Relaxed structures from a DFT study of a Si dangling bond (backed by three Si, a centre of the Pb family) near the interface of SiO2 on Si0.75Ge0.25(110) strained to Si

They can include metastable forms and reference structures, such as a clean host or a free molecule. Learned potentials proposed many of the starting structures, and made any amorphous part.

A reaction's end (Ge24H7O73Si128, charge +1), relaxed in r2SCAN:
232
Lattice="10.8886 0 0 0 11.5491 0 -0.1192 0.8476 31.2664" pbc="T T T"
Si 1.539 4.112 0.518
Si 1.465 0.333 0.616
Si 7.939 2.205 0.618
Si 7.96 6.072 0.611
Si 2.88 6.067 0.684
Si 1.436 7.893 0.659
Si 2.68 9.884 0.726
Si 2.896 2.189 0.786
Si 6.643 4.148 0.831
Si 6.72 8.05 0.83
Si 8.13 9.911 0.825
Si 6.724 0.212 0.961
Si 0.028 4.127 2.433
Si -0.002 0.316 2.511
Si 9.485 2.211 2.462
Si 9.481 6.022 2.458
Ge 0.013 7.939 2.586
Si 4.018 6.054 2.725
Si 3.983 9.896 2.69
Si 9.563 9.925 2.65
Si 5.322 0.254 2.798
Si 4.031 2.196 2.802
Ge 5.395 4.13 2.822
Ge 5.398 7.991 2.782
Si 1.235 0.277 4.546
Si 8.155 2.201 4.474
Si 1.274 4.163 4.487
Si 8.198 6.042 4.496
Si 6.785 0.292 4.623
Si 2.663 6.046 4.617
Si 1.296 7.942 4.622
Ge 2.639 9.904 4.638
Ge 8.179 9.903 4.611
Ge 2.605 2.204 4.662
Si 6.849 4.133 4.668
Si 6.822 7.945 4.667
Si 10.847 0.246 6.514
Ge 9.463 2.171 6.487
Ge -0.025 4.152 6.497
Si 4.075 6.042 6.516
Si 9.491 6.089 6.47
Si 5.45 0.26 6.565
Ge 4.072 2.212 6.604
Si 5.465 4.146 6.566
Si 5.429 7.971 6.569
Si 10.857 7.981 6.559
Si 4.078 9.899 6.565
Si 9.507 9.892 6.589
Ge 8.12 6.063 8.43
Ge 1.341 0.268 8.477
Si 6.786 0.267 8.494
Si 2.695 2.221 8.541
Si 8.12 2.191 8.474
Si 1.33 4.108 8.484
Si 6.772 4.104 8.501
Ge 2.712 6.051 8.483
Si 1.333 7.997 8.485
Si 6.745 8.006 8.525
Si 2.733 9.875 8.504
Si 8.14 9.899 8.504
Si 9.486 2.188 10.399
Si -0.017 4.087 10.413
Si 4.073 6.085 10.438
Ge 9.54 6.063 10.407
Si 0.013 8.02 10.44
Si 9.509 9.9 10.42
Si -0.039 11.82 10.444
Si 4.009 2.203 10.473
Ge 5.413 4.125 10.467
Si 5.426 7.987 10.48
Si 4.032 9.864 10.472
Ge 5.401 11.816 10.45
Si 8.131 2.192 12.328
Si 2.676 2.188 12.402
Si 1.317 4.102 12.356
Si 6.781 4.094 12.42
Ge 2.674 6.065 12.361
Ge 8.132 6.054 12.393
Si 1.306 8.02 12.414
Si 6.742 7.993 12.437
Si 2.705 9.901 12.422
Ge 8.159 9.899 12.393
Si 1.342 11.806 12.365
Si 6.774 11.835 12.406
Si 4.055 2.173 14.311
Ge 9.519 2.217 14.261
Si 5.424 4.073 14.34
Si 0.006 4.152 14.302
Ge 4.099 6.067 14.338
Si 9.528 6.064 14.317
Si 5.417 11.826 14.329
Si -0.03 7.981 14.362
Si 5.425 8.034 14.397
Si 4.031 9.92 14.393
Si 9.485 9.867 14.381
Ge 0.014 11.782 14.355
Si 1.455 4.1 16.16
Ge 8.078 6.054 16.209
Si 2.775 2.168 16.269
Ge 8.2 2.194 16.28
Si 6.739 4.092 16.277
Si 2.727 6.036 16.271
Si 8.08 9.911 16.268
Si 1.352 11.849 16.344
Si 6.755 11.829 16.261
Ge 1.306 7.973 16.371
Si 6.695 8.02 16.389
Si 2.71 9.923 16.381
Si 0.188 4.197 18.079
Si 9.517 5.942 18.068
Si 4.109 2.18 18.224
Si 9.667 2.326 18.191
Si 5.438 4.109 18.249
Si 4.035 5.994 18.21
Si 9.412 9.972 18.179
Si 5.45 11.799 18.219
Si 10.666 7.976 18.262
Si -0.033 11.812 18.273
Si 5.294 7.947 18.365
Si 4.005 9.972 18.383
H 3.182 2.167 19.396
O 8.625 2.752 19.399
O 8.599 5.506 19.374
O 1.048 4.343 19.496
O 6.434 11.739 19.542
O 6.382 4.108 19.61
O 3.096 6.009 19.563
O 8.526 10.107 19.57
O 0.858 11.584 19.641
O 6.115 7.682 19.794
O 3.127 10.26 19.762
Si 7.962 4.128 19.948
Si 1.913 5.348 20.434
Si 0.28 7.928 20.543
Si 7.426 10.869 20.47
Si 1.78 10.646 20.59
O 1.009 6.551 21.027
O 1.078 9.258 21.029
H 9.843 7.965 21.191
Si 6.121 8.197 21.321
O 6.653 9.725 21.319
O 8.269 4.127 21.511
O 8.088 11.903 21.521
O 2.524 4.519 21.668
O 4.639 8.217 21.996
O 1.996 11.466 21.958
O 6.999 7.222 22.297
O 3.136 2.113 22.599
O 4.98 4.005 22.59
Si 3.383 3.705 22.734
Si 7.718 0.847 23.014
O 6.621 2.024 23.031
Si 8.747 4.607 22.954
O 9.205 6.169 23.022
Si 2.119 0.989 23.157
O 9.999 3.734 23.457
Si 8.116 7.282 23.483
O 0.741 1.699 23.632
Si 6.108 3.432 23.616
Si 4.464 8.345 23.599
O 8.436 8.874 23.667
O 9.059 1.288 23.773
O 7.046 11.18 23.811
O 7.4 4.381 23.852
O 3.215 9.279 23.975
Si 10.243 2.298 24.167
O 4.152 6.874 24.228
O 5.831 8.941 24.249
O 2.949 4.081 24.264
Si 7.245 9.718 24.414
O 2.707 11.786 24.474
H 0.407 9.213 24.618
O 0.793 10.066 24.825
O 7.834 6.859 25.048
Si 2.391 10.27 24.954
O 5.356 3.298 25.062
Si 3.903 3.825 25.551
O 10.16 2.535 25.783
Si 3.628 6.719 25.753
O 2.027 7.005 25.838
O 7.597 9.915 25.987
O 10.305 7.157 26.125
O 9.092 4.886 26.331
O 3.996 5.25 26.329
Si 8.825 6.48 26.271
H 6.716 0.727 26.484
O 3.261 2.697 26.509
O 2.857 10.029 26.499
O 4.389 7.859 26.606
Si 9.496 3.445 26.938
Si 0.827 7.043 26.915
Si 6.778 10.904 26.986
O 5.299 10.324 27.187
Si 4.073 9.3 27.268
O 8.157 2.816 27.624
O 8.152 7.026 27.635
O 1.372 1.294 27.781
O 0.944 5.739 27.844
Si 2.638 2.273 27.914
O 1.01 8.288 27.919
O 10.503 3.591 28.206
O 7.457 10.895 28.466
O 9.855 12.037 28.541
O 2.2 3.6 28.74
O 9.666 9.43 28.712
O 3.75 1.459 28.805
Si 0.826 4.467 28.805
O 3.863 8.948 28.846
O 7.283 4.957 28.91
Si 7.491 3.372 28.984
Si 7.426 6.557 28.985
Si 0.529 12.123 28.955
O 6.004 2.741 29.126
O 5.954 7.228 29.11
Si 0.341 9.179 29.064
O 1.096 10.615 29.136
Si 8.927 10.82 29.088
Si 4.784 2.054 29.864
Si 4.791 8.079 29.85
O 8.356 2.972 30.309
O 0.584 4.893 30.348
O 8.342 6.935 30.283
O 0.658 1.343 30.379
O 0.445 8.521 30.538
H 5.298 11.38 30.552
O 3.848 7.078 30.702
O 8.867 10.929 30.699
O 5.523 12.316 30.735
O 5.546 9.161 30.819
H 3.466 10.743 30.813
O 4.062 2.94 30.972
H 5.548 5.029 30.981

A reaction's end (Ge24H7O73Si128, charge +1), relaxed in r2SCAN:
232
Lattice="10.8886 0 0 0 11.5491 0 -0.1192 0.8476 31.2664" pbc="T T T"
Si 1.533 4.1 0.518
Si 1.472 0.339 0.609
Si 7.931 2.173 0.614
Si 7.964 6.044 0.608
Si 2.861 6.059 0.718
Si 1.439 7.899 0.664
Si 2.684 9.888 0.729
Si 6.638 0.211 0.844
Si 2.914 2.19 0.758
Si 6.644 4.126 0.827
Si 8.135 9.973 0.823
Si 6.81 8.056 0.929
Si 9.484 2.213 2.45
Si 0.025 4.126 2.432
Si 0.008 0.326 2.509
Si 9.481 6.028 2.465
Ge 0.007 7.949 2.583
Si 4.02 6.04 2.739
Si 3.984 9.922 2.693
Si 9.565 9.939 2.65
Si 5.354 0.258 2.776
Si 4.034 2.183 2.787
Ge 5.397 4.119 2.819
Ge 5.372 7.997 2.794
Si 1.239 0.281 4.546
Si 8.162 2.201 4.469
Si 1.275 4.163 4.484
Si 8.194 6.043 4.498
Si 6.783 0.299 4.618
Si 2.659 6.049 4.625
Si 1.295 7.946 4.62
Ge 2.64 9.906 4.639
Ge 8.18 9.913 4.61
Ge 2.612 2.207 4.652
Si 6.851 4.13 4.666
Si 6.825 7.951 4.668
Si 10.849 0.249 6.513
Ge 9.464 2.173 6.484
Ge -0.024 4.154 6.495
Si 4.077 6.045 6.519
Si 9.493 6.091 6.47
Si 5.453 0.264 6.561
Ge 4.072 2.214 6.599
Si 5.466 4.148 6.565
Si 5.428 7.975 6.569
Si 10.858 7.984 6.558
Si 4.079 9.904 6.565
Si 9.509 9.895 6.588
Ge 8.121 6.065 8.43
Ge 1.341 0.271 8.476
Si 6.786 0.27 8.493
Si 2.697 2.224 8.538
Si 8.122 2.193 8.472
Si 1.331 4.111 8.483
Si 6.773 4.106 8.5
Ge 2.713 6.054 8.486
Si 1.334 8 8.484
Si 6.747 8.009 8.523
Si 2.734 9.878 8.504
Si 8.141 9.903 8.503
Si 9.487 2.19 10.398
Si -0.015 4.09 10.413
Si 4.075 6.088 10.44
Ge 9.541 6.066 10.406
Si 0.014 8.023 10.439
Si 9.51 9.903 10.42
Si -0.038 11.823 10.443
Ge 5.402 11.819 10.45
Si 4.01 2.205 10.471
Ge 5.414 4.127 10.466
Si 5.427 7.99 10.479
Si 4.034 9.866 10.472
Si 8.132 2.195 12.328
Si 2.677 2.191 12.401
Si 1.317 4.105 12.356
Si 6.782 4.097 12.42
Ge 2.675 6.067 12.362
Ge 8.133 6.056 12.393
Si 1.307 8.022 12.414
Si 6.743 7.995 12.436
Si 2.706 9.903 12.422
Ge 8.16 9.902 12.393
Si 1.343 11.808 12.364
Si 6.775 11.838 12.406
Si 4.056 2.175 14.311
Ge 9.52 2.22 14.26
Si 5.425 4.075 14.34
Si 0.008 4.154 14.303
Ge 4.1 6.069 14.34
Si 9.53 6.065 14.316
Si 5.418 11.829 14.329
Si -0.029 7.983 14.362
Si 5.425 8.035 14.396
Si 4.032 9.922 14.392
Si 9.486 9.869 14.381
Ge 0.015 11.784 14.354
Si 1.456 4.102 16.163
Ge 8.081 6.055 16.209
Si 2.776 2.17 16.269
Ge 8.202 2.196 16.28
Si 6.74 4.093 16.277
Si 2.728 6.037 16.274
Si 8.079 9.912 16.267
Si 6.756 11.831 16.262
Si 1.353 11.851 16.342
Ge 1.307 7.975 16.371
Si 6.696 8.02 16.388
Si 2.711 9.925 16.38
Si 0.192 4.198 18.084
Si 9.519 5.943 18.068
Si 4.11 2.182 18.223
Si 9.668 2.329 18.191
Si 5.44 4.11 18.249
Si 4.035 5.994 18.214
Si 9.411 9.973 18.178
Si 5.451 11.8 18.219
Si 10.667 7.979 18.261
Si -0.034 11.814 18.27
Si 5.294 7.947 18.364
Si 4.005 9.973 18.382
H 3.183 2.168 19.396
O 8.625 2.753 19.399
O 8.599 5.508 19.373
O 1.05 4.343 19.503
O 6.434 11.739 19.543
O 6.382 4.109 19.611
O 3.102 6.004 19.571
O 8.525 10.107 19.569
O 0.858 11.585 19.638
O 6.116 7.683 19.794
O 3.127 10.261 19.761
Si 7.962 4.13 19.948
Si 1.915 5.349 20.441
Si 0.28 7.931 20.542
Si 7.427 10.869 20.47
Si 1.779 10.648 20.587
O 1.011 6.555 21.027
O 1.077 9.261 21.028
H 9.843 7.967 21.19
Si 6.121 8.198 21.32
O 6.653 9.726 21.32
O 8.271 4.13 21.511
O 8.09 11.902 21.521
O 2.52 4.528 21.685
O 4.639 8.219 21.994
O 1.994 11.47 21.954
O 6.995 7.222 22.299
O 3.135 2.117 22.596
O 4.978 4.01 22.598
Si 3.382 3.708 22.745
Si 7.718 0.85 23.012
O 6.624 2.029 23.024
Si 8.748 4.61 22.955
O 9.205 6.173 23.022
Si 2.116 0.993 23.152
O 9.999 3.737 23.458
Si 8.114 7.284 23.483
O 0.74 1.702 23.631
Si 6.109 3.434 23.619
Si 4.461 8.345 23.596
O 8.43 8.878 23.663
O 9.059 1.291 23.772
O 7.043 11.186 23.81
O 7.401 4.385 23.852
O 3.206 9.272 23.972
Si 10.242 2.302 24.169
O 4.157 6.874 24.227
O 2.954 4.068 24.28
O 5.823 8.948 24.253
Si 7.241 9.724 24.411
O 2.706 11.786 24.466
H 0.4 9.215 24.618
O 0.788 10.066 24.829
Si 2.386 10.272 24.945
O 7.836 6.863 25.049
O 5.365 3.291 25.065
Si 3.913 3.81 25.567
Si 3.626 6.705 25.748
O 10.158 2.539 25.783
O 2.026 6.988 25.829
O 7.596 9.915 25.983
O 10.306 7.163 26.129
O 9.093 4.888 26.335
O 4.007 5.244 26.331
Si 8.828 6.481 26.27
H 6.715 0.721 26.515
O 3.283 2.689 26.534
O 2.862 10.034 26.489
O 4.378 7.844 26.618
Si 9.491 3.443 26.942
Si 0.83 7.035 26.912
Si 6.786 10.893 26.999
O 5.31 10.299 27.205
Si 4.071 9.298 27.25
O 8.15 2.81 27.615
O 8.149 7.031 27.633
O 1.381 1.301 27.786
O 0.938 5.736 27.846
Si 2.664 2.264 27.946
O 1.038 8.284 27.91
O 10.496 3.589 28.21
O 7.472 10.85 28.473
O 9.864 12.019 28.535
O 2.198 3.602 28.744
O 9.689 9.412 28.708
O 3.747 1.44 28.84
Si 0.824 4.459 28.806
O 3.857 8.938 28.842
O 7.289 4.948 28.904
Si 0.539 12.12 28.95
Si 7.461 3.349 28.975
Si 7.45 6.536 28.984
O 5.971 2.751 29.092
O 5.972 7.223 29.132
Si 0.365 9.173 29.058
O 1.113 10.611 29.129
Si 8.945 10.799 29.088
Si 4.752 8.009 29.796
Si 4.82 1.989 29.911
O 8.338 2.962 30.297
O 0.58 4.898 30.347
O 8.35 6.934 30.285
O 0.647 1.331 30.381
O 0.476 8.51 30.529
H 5.317 10.119 30.624
O 3.87 7.087 30.748
O 8.889 10.896 30.7
O 5.565 9.182 30.776
H 3.477 10.748 30.822
O 5.522 12.333 30.768
O 4.049 2.974 30.935
H 5.552 5.025 30.976

A reaction's end (Ge24H7O73Si128, charge +1), relaxed in r2SCAN:
232
Lattice="10.8886 0 0 0 11.5491 0 -0.1192 0.8476 31.2664" pbc="T T T"
Si 1.488 4.101 0.537
Si 1.472 0.393 0.609
Si 7.927 2.165 0.609
Si 7.964 6.076 0.61
Si 1.438 7.838 0.642
Si 2.883 6.013 0.667
Si 6.622 0.214 0.842
Si 2.921 2.24 0.769
Si 6.676 4.138 0.827
Si 6.707 8.036 0.826
Si 8.07 9.938 0.782
Si 2.558 9.889 0.917
Si 9.478 2.208 2.445
Si -0.005 0.309 2.515
Si 0.01 4.124 2.451
Si 9.484 6.027 2.452
Ge 0.004 7.961 2.584
Si 9.525 9.933 2.608
Si 4.028 6.045 2.712
Si 4.05 9.904 2.732
Si 5.37 0.277 2.788
Si 4.044 2.191 2.793
Ge 5.412 4.125 2.809
Ge 5.422 7.969 2.795
Si 1.24 0.282 4.545
Si 8.166 2.197 4.469
Si 1.277 4.162 4.488
Si 8.207 6.047 4.497
Si 6.793 0.294 4.632
Si 2.668 6.044 4.602
Si 1.301 7.941 4.614
Ge 2.635 9.906 4.646
Ge 8.189 9.907 4.605
Ge 2.614 2.208 4.651
Si 6.86 4.134 4.661
Si 6.832 7.948 4.685
Si 10.854 0.247 6.515
Ge 9.469 2.173 6.484
Ge -0.018 4.152 6.5
Si 4.08 6.043 6.507
Si 9.499 6.089 6.47
Si 5.46 0.263 6.568
Ge 4.078 2.213 6.597
Si 5.473 4.148 6.559
Si -0.025 7.982 6.556
Si 5.435 7.971 6.577
Si 4.09 9.902 6.569
Si 9.515 9.892 6.583
Ge 8.127 6.063 8.43
Ge 1.347 0.27 8.477
Si 6.793 0.267 8.498
Si 2.703 2.223 8.538
Si 8.127 2.192 8.472
Si 1.337 4.109 8.485
Si 6.776 4.104 8.498
Ge 2.72 6.051 8.479
Si 1.341 7.996 8.482
Si 6.752 8.006 8.53
Si 2.737 9.876 8.504
Si 8.147 9.899 8.501
Si 9.491 2.189 10.398
Si -0.011 4.087 10.415
Si 4.079 6.086 10.436
Ge 9.545 6.063 10.406
Si 0.019 8.02 10.437
Si 9.515 9.9 10.418
Si -0.033 11.821 10.444
Si 4.016 2.203 10.472
Ge 5.42 4.125 10.465
Si 5.432 7.987 10.484
Si 4.039 9.864 10.472
Ge 5.408 11.816 10.453
Si 8.136 2.192 12.328
Si 2.681 2.188 12.401
Si 1.322 4.102 12.357
Si 6.786 4.094 12.42
Ge 2.68 6.065 12.36
Ge 8.137 6.054 12.393
Si 1.312 8.02 12.413
Si 6.747 7.993 12.44
Si 2.71 9.901 12.421
Ge 8.165 9.899 12.392
Si 1.347 11.806 12.365
Si 6.78 11.835 12.408
Si 4.059 2.172 14.311
Ge 9.523 2.217 14.261
Si 5.428 4.073 14.339
Si 0.011 4.152 14.303
Ge 4.104 6.066 14.339
Si 9.533 6.064 14.316
Si 5.422 11.826 14.329
Si -0.025 7.981 14.361
Si 5.429 8.034 14.4
Si 4.035 9.92 14.393
Si 9.49 9.866 14.38
Ge 0.018 11.782 14.355
Si 1.459 4.099 16.162
Ge 8.083 6.054 16.206
Si 2.779 2.167 16.269
Ge 8.204 2.193 16.28
Si 6.743 4.091 16.277
Si 2.73 6.035 16.272
Si 8.083 9.909 16.267
Si 1.354 11.848 16.345
Si 6.758 11.828 16.261
Ge 1.31 7.973 16.37
Si 6.697 8.019 16.393
Si 2.713 9.923 16.381
Si 0.193 4.194 18.083
Si 9.522 5.941 18.065
Si 4.113 2.18 18.223
Si 9.669 2.326 18.192
Si 5.442 4.109 18.248
Si 4.035 5.991 18.213
Si 9.413 9.969 18.179
Si 5.453 11.798 18.219
Si 10.67 7.976 18.26
Si -0.033 11.811 18.275
Si 5.292 7.946 18.369
Si 4.006 9.973 18.385
H 3.185 2.167 19.394
O 8.626 2.754 19.398
O 8.598 5.509 19.367
O 1.05 4.338 19.501
O 6.439 11.739 19.539
O 6.384 4.109 19.61
O 3.101 5.998 19.569
O 8.522 10.097 19.566
O 0.859 11.583 19.643
O 6.103 7.679 19.802
O 3.129 10.265 19.764
Si 7.964 4.132 19.947
Si 1.915 5.343 20.441
Si 0.282 7.927 20.543
Si 7.427 10.864 20.468
Si 1.781 10.647 20.593
O 1.011 6.549 21.026
O 1.081 9.256 21.026
H 9.845 7.964 21.188
Si 6.11 8.198 21.327
O 6.645 9.726 21.316
O 8.278 4.137 21.507
O 8.097 11.895 21.516
O 2.519 4.52 21.682
O 4.63 8.223 22.004
O 1.992 11.464 21.963
O 6.989 7.224 22.301
O 3.135 2.11 22.597
O 4.977 4.005 22.59
Si 3.383 3.701 22.743
Si 7.721 0.847 23.005
O 6.629 2.03 23.007
Si 8.749 4.614 22.954
O 9.2 6.178 23.025
Si 2.118 0.988 23.161
O 10 3.738 23.454
Si 8.107 7.287 23.486
O 0.741 1.702 23.637
Si 6.112 3.43 23.609
Si 4.453 8.346 23.609
O 8.424 8.88 23.668
O 9.06 1.29 23.765
O 7.401 4.384 23.846
O 7.039 11.186 23.801
O 3.199 9.273 23.989
Si 10.241 2.302 24.167
O 4.147 6.873 24.233
O 2.957 4.063 24.278
O 5.819 8.95 24.256
Si 7.234 9.728 24.415
O 2.709 11.786 24.477
H 0.396 9.227 24.65
O 0.79 10.076 24.858
O 7.823 6.863 25.049
Si 2.391 10.275 24.97
O 5.369 3.282 25.055
Si 3.921 3.808 25.561
O 10.149 2.541 25.78
Si 3.623 6.699 25.757
O 2.016 6.958 25.842
O 7.587 9.931 25.985
O 10.295 7.171 26.116
O 9.085 4.893 26.328
O 4.017 5.238 26.328
Si 8.817 6.486 26.27
H 6.654 0.719 26.493
O 3.295 2.688 26.532
O 2.87 10.038 26.512
O 4.365 7.842 26.62
Si 9.477 3.447 26.935
Si 0.813 7.048 26.911
Si 6.763 10.901 27.001
O 5.31 10.275 27.234
Si 4.064 9.281 27.29
O 8.139 2.809 27.609
O 8.149 7.039 27.634
O 1.382 1.315 27.779
Si 2.654 2.295 27.941
O 0.879 5.782 27.892
O 1.028 8.321 27.878
O 10.481 3.593 28.205
O 7.479 10.903 28.457
O 9.876 12.041 28.542
O 2.176 3.639 28.716
O 9.694 9.446 28.698
Si 0.793 4.476 28.811
O 3.717 1.486 28.873
O 7.322 4.954 28.91
O 3.83 8.913 28.867
Si 0.546 12.137 28.944
Si 7.464 3.358 28.973
Si 7.429 6.552 28.981
Si 0.366 9.195 29.037
O 5.964 2.779 29.095
O 5.942 7.198 29.095
O 1.132 10.629 29.148
Si 8.939 10.827 29.085
Si 4.756 7.999 29.846
Si 4.793 2.07 29.925
O 8.334 2.944 30.294
O 8.335 6.957 30.28
O 0.672 1.346 30.379
O 0.545 4.871 30.365
O 0.48 8.521 30.507
H 3.247 10.619 30.486
O 3.781 6.963 30.63
O 8.881 10.915 30.696
O 5.419 0.874 30.832
O 4.012 3.094 30.906
O 5.44 9.028 30.898
H 3.852 10.918 30.891
H 5.58 5.042 30.98

A reaction's end (Ge24H7O73Si128, charge +1), relaxed in r2SCAN:
232
Lattice="10.8886 0 0 0 11.5491 0 -0.1192 0.8476 31.2664" pbc="T T T"
Si 1.5 4.07 0.543
Si 1.497 0.32 0.615
Si 7.936 2.159 0.615
Si 7.972 6.066 0.636
Si 2.836 6.018 0.691
Si 1.44 7.88 0.666
Si 2.706 9.863 0.729
Si 6.637 0.209 0.838
Si 2.913 2.193 0.768
Si 6.679 4.128 0.834
Si 8.092 9.939 0.805
Si 6.743 8.034 0.886
Si 9.491 2.193 2.447
Si 0.009 0.299 2.503
Si 0.019 4.107 2.455
Si 9.498 6.011 2.466
Ge 0.005 7.945 2.584
Si 9.542 9.925 2.627
Si 4.036 6.037 2.704
Si 4.008 9.898 2.694
Si 5.362 0.245 2.774
Si 4.049 2.171 2.786
Ge 5.407 4.111 2.811
Ge 5.402 7.983 2.812
Si 1.242 0.267 4.541
Si 8.164 2.185 4.463
Si 1.287 4.149 4.488
Si 8.203 6.032 4.497
Si 6.787 0.283 4.619
Ge 2.619 2.192 4.646
Si 2.67 6.037 4.596
Si 1.304 7.936 4.612
Ge 2.646 9.896 4.629
Ge 8.186 9.899 4.607
Si 6.859 4.119 4.66
Si 6.832 7.937 4.686
Si 10.854 0.239 6.509
Ge 9.469 2.163 6.479
Ge -0.017 4.143 6.495
Si 4.082 6.035 6.502
Si 9.501 6.08 6.468
Si 5.458 0.252 6.56
Ge 4.078 2.202 6.594
Si 5.471 4.137 6.557
Si -0.024 7.973 6.551
Si 5.433 7.964 6.577
Si 4.083 9.893 6.56
Si 9.515 9.884 6.583
Ge 8.125 6.056 8.425
Ge 1.345 0.262 8.472
Si 6.791 0.26 8.49
Si 2.701 2.215 8.534
Si 8.126 2.184 8.467
Si 1.336 4.101 8.482
Si 6.776 4.097 8.494
Ge 2.717 6.044 8.472
Si 1.339 7.99 8.478
Si 6.751 7.999 8.528
Si 2.737 9.869 8.498
Si 8.146 9.892 8.499
Si 9.489 2.183 10.394
Si -0.013 4.082 10.411
Si 4.077 6.08 10.43
Ge 9.543 6.058 10.402
Si 0.017 8.014 10.433
Si 9.513 9.895 10.415
Si -0.035 11.815 10.439
Ge 5.406 11.811 10.446
Si 4.013 2.197 10.467
Ge 5.417 4.12 10.46
Si 5.429 7.982 10.481
Si 4.036 9.859 10.468
Si 8.133 2.189 12.323
Si 2.679 2.185 12.397
Si 1.319 4.098 12.354
Si 6.782 4.091 12.415
Ge 8.133 6.05 12.388
Ge 2.677 6.061 12.354
Si 1.309 8.017 12.408
Si 6.744 7.989 12.438
Si 2.707 9.897 12.417
Ge 8.161 9.896 12.388
Si 1.344 11.803 12.36
Si 6.776 11.832 12.403
Si 4.055 2.171 14.308
Ge 9.519 2.216 14.257
Si 5.425 4.071 14.334
Si 0.007 4.15 14.301
Ge 4.099 6.065 14.334
Si 9.529 6.061 14.311
Ge 0.014 11.78 14.349
Si 5.418 11.825 14.325
Si -0.03 7.979 14.355
Si 5.425 8.031 14.398
Si 4.032 9.919 14.389
Si 9.485 9.865 14.376
Si 1.453 4.099 16.162
Ge 8.081 6.054 16.204
Si 2.773 2.167 16.265
Ge 8.2 2.195 16.277
Si 6.739 4.092 16.273
Si 2.725 6.035 16.267
Si 8.078 9.91 16.263
Si 1.347 11.848 16.34
Si 6.755 11.828 16.258
Ge 1.306 7.973 16.364
Si 6.695 8.018 16.392
Si 2.706 9.923 16.374
Si 0.19 4.198 18.084
Si 9.519 5.945 18.063
Si 4.106 2.182 18.218
Si 9.664 2.331 18.189
Si 5.437 4.11 18.242
Si 4.031 5.992 18.207
Si 9.406 9.972 18.175
Si 5.445 11.799 18.212
Si 10.666 7.981 18.255
Si -0.04 11.815 18.268
Si 5.286 7.947 18.365
Si 3.999 9.973 18.375
H 3.183 2.169 19.393
O 8.624 2.758 19.401
O 8.594 5.514 19.368
O 1.045 4.345 19.507
O 6.423 11.736 19.542
O 6.378 4.111 19.607
O 3.099 6.004 19.568
O 8.511 10.095 19.564
O 0.854 11.591 19.637
O 6.083 7.68 19.811
O 3.123 10.261 19.759
Si 7.958 4.136 19.941
Si 1.91 5.356 20.437
Si 0.277 7.939 20.535
Si 7.418 10.864 20.462
Si 1.776 10.653 20.581
O 1.009 6.564 21.025
O 1.072 9.268 21.031
H 9.84 7.973 21.185
Si 6.103 8.203 21.331
O 6.64 9.729 21.325
O 8.263 4.144 21.506
O 8.089 11.9 21.509
O 2.515 4.544 21.689
O 4.63 8.229 22.034
O 1.996 11.477 21.951
O 6.976 7.231 22.316
O 3.134 2.132 22.594
O 4.978 4.028 22.594
Si 3.383 3.724 22.743
Si 8.746 4.623 22.946
Si 7.716 0.863 22.992
O 6.622 2.043 23.002
O 9.2 6.187 23.018
Si 2.111 1.01 23.138
O 10.001 3.752 23.446
Si 8.109 7.294 23.484
O 0.735 1.714 23.622
Si 6.113 3.445 23.607
Si 4.465 8.362 23.633
O 8.421 8.89 23.658
O 9.056 1.305 23.753
O 7.404 4.394 23.849
O 7.036 11.203 23.797
O 3.196 9.273 24.009
Si 10.236 2.316 24.157
O 2.964 4.084 24.282
O 4.185 6.905 24.305
O 5.813 8.982 24.302
Si 7.246 9.748 24.409
O 2.698 11.802 24.458
H 0.385 9.23 24.663
O 0.78 10.079 24.873
Si 2.374 10.299 24.946
O 7.831 6.875 25.049
O 5.372 3.291 25.055
Si 3.921 3.801 25.566
O 10.145 2.549 25.77
Si 3.606 6.683 25.796
O 2.007 6.952 25.842
O 7.627 9.956 25.973
O 10.294 7.181 26.134
O 9.089 4.9 26.337
Si 8.818 6.491 26.274
O 4.011 5.225 26.355
H 6.666 0.735 26.5
O 3.292 2.671 26.518
O 2.884 10.086 26.497
O 4.296 7.811 26.756
Si 9.477 3.446 26.936
Si 0.811 7.033 26.926
Si 6.816 10.919 26.996
Si 4.09 9.326 27.207
O 5.356 10.26 27.216
O 8.136 2.808 27.601
O 8.134 7.053 27.627
O 1.395 1.291 27.772
Si 2.664 2.273 27.937
O 0.884 5.755 27.885
O 1.058 8.298 27.899
O 10.485 3.576 28.201
O 7.497 10.898 28.459
O 9.893 12.017 28.543
O 2.185 3.619 28.705
O 9.697 9.425 28.692
O 3.743 1.461 28.845
Si 0.8 4.452 28.816
O 7.343 4.955 28.901
O 3.871 9.035 28.915
Si 0.566 12.115 28.948
Si 7.454 3.353 28.968
Si 7.434 6.546 28.977
O 5.91 7.17 29.043
O 5.938 2.816 29.057
Si 0.364 9.173 29.053
O 1.153 10.598 29.112
Si 8.957 10.812 29.099
H 3.58 9.806 29.466
Si 4.808 2.054 29.912
Si 4.823 7.928 29.928
O 8.316 2.928 30.285
O 8.296 6.986 30.282
O 0.688 1.318 30.376
O 0.554 4.854 30.363
O 0.481 8.51 30.518
O 3.724 6.989 30.601
O 8.893 10.887 30.703
O 5.51 0.882 30.777
H 3.516 10.736 30.815
O 4.009 3.051 30.902
O 5.507 8.99 30.898
H 5.586 5.042 30.98
